Relaxed crystal structures

TlGeCl2F (P21/m), relaxed in optB86b-vdW:
{"group": "P2_1/m", "cell": {"a": 4.993, "b": 7.682, "c": 7.79, "beta": 110.94}, "sites": [["Tl", "2e", 0.1502, 0.25, 0.3221], ["Ge", "2e", 0.5015, 0.25, 0.9303], ["Cl", "4f", 0.3692, 0.0203, 0.7038], ["F", "2e", 0.1463, 0.25, 0.9514]]}

TlGaF6 (R-3), relaxed in optB86b-vdW:
{"group": "R-3", "cell": {"a": 5.085, "c": 14.248}, "sites": [["Ga", "3a", 0, 0, 0], ["Tl", "3b", 0, 0, 0.5], ["F", "18f", 0.3107, 0.3033, 0.0777]]}

TlInF6 (R-3), relaxed in optB86b-vdW:
{"group": "R-3", "cell": {"a": 5.229, "c": 15.142}, "sites": [["In", "3a", 0, 0, 0], ["Tl", "3b", 0, 0, 0.5], ["F", "18f", 0.3249, 0.3243, 0.0813]]}

TlAlF6 (R-3), relaxed in optB86b-vdW:
{"group": "R-3", "cell": {"a": 5.031, "c": 13.91}, "sites": [["Al", "3a", 0, 0, 0], ["Tl", "3b", 0, 0, 0.5], ["F", "18f", 0.2982, 0.2945, 0.0757]]}

TlSbF6 (R-3), relaxed in optB86b-vdW:
{"group": "R-3", "cell": {"a": 7.659, "c": 7.712}, "sites": [["Sb", "3a", 0, 0, 0], ["Tl", "3b", 0, 0, 0.5], ["F", "18f", 0.1683, 0.2246, 0.1471]]}

TlSbF8 (P-1), relaxed in optB86b-vdW:
{"group": "P-1", "cell": {"a": 5.399, "b": 6.834, "c": 5.646, "alpha": 135.15, "beta": 102.03, "gamma": 84.51}, "sites": [["Tl", "1a", 0, 0, 0], ["Sb", "1e", 0.5, 0.5, 0], ["F", "2i", 0.6551, 0.7389, 0.9978], ["F", "2i", 0.1965, 0.6966, 0.0901], ["F", "2i", 0.6285, 0.7565, 0.4852], ["F", "2i", 0.8394, 0.2813, 0.3942]]}

TlSbF8 (Cmmm), relaxed in optB86b-vdW:
{"group": "Cmmm", "cell": {"a": 6.1, "b": 7.778, "c": 6.237}, "sites": [["Tl", "2a", 0, 0, 0], ["Sb", "2c", 0.5, 0, 0.5], ["F", "4i", 0, 0.2523, 0], ["F", "4j", 0, 0.2572, 0.5], ["F", "8o", 0.2755, 0, 0.2812]]}

TlBiF8 (Cmmm), relaxed in optB86b-vdW:
{"group": "Cmmm", "cell": {"a": 6.274, "b": 7.847, "c": 6.294}, "sites": [["Tl", "2a", 0, 0, 0], ["Bi", "2c", 0.5, 0, 0.5], ["F", "4i", 0, 0.251, 0], ["F", "4j", 0, 0.2455, 0.5], ["F", "8o", 0.2682, 0, 0.2704]]}

TlScF6 (R-3), relaxed in optB86b-vdW:
{"group": "R-3", "cell": {"a": 5.266, "c": 14.863}, "sites": [["Sc", "3a", 0, 0, 0], ["Tl", "3b", 0, 0, 0.5], ["F", "18f", 0.3049, 0.3182, 0.0798]]}

Cs2NaTlF6 (Fm-3m), relaxed in optB86b-vdW:
{"group": "Fm-3m", "cell": {"a": 9.023}, "sites": [["Tl", "4a", 0, 0, 0], ["Na", "4b", 0.5, 0.5, 0.5], ["Cs", "8c", 0.25, 0.25, 0.25], ["F", "24e", 0.2434, 0, 0]]}

TlGaF6 (P312), relaxed in optB86b-vdW:
{"group": "P312", "cell": {"a": 5.037, "c": 4.826}, "sites": [["Ga", "1a", 0, 0, 0], ["Tl", "1d", "1/3", "2/3", 0.5], ["F", "6l", 0.3125, 0.3058, 0.2308]]}

TlGaF6 (Pmmm), relaxed in optB86b-vdW:
{"group": "Pmmm", "cell": {"a": 3.714, "b": 3.916, "c": 6.623}, "sites": [["Ga", "1a", 0, 0, 0], ["Tl", "1g", 0, 0.5, 0.5], ["F", "1b", 0.5, 0, 0], ["F", "1e", 0, 0.5, 0], ["F", "2q", 0, 0, 0.2925], ["F", "2t", 0.5, 0.5, 0.3128]]}
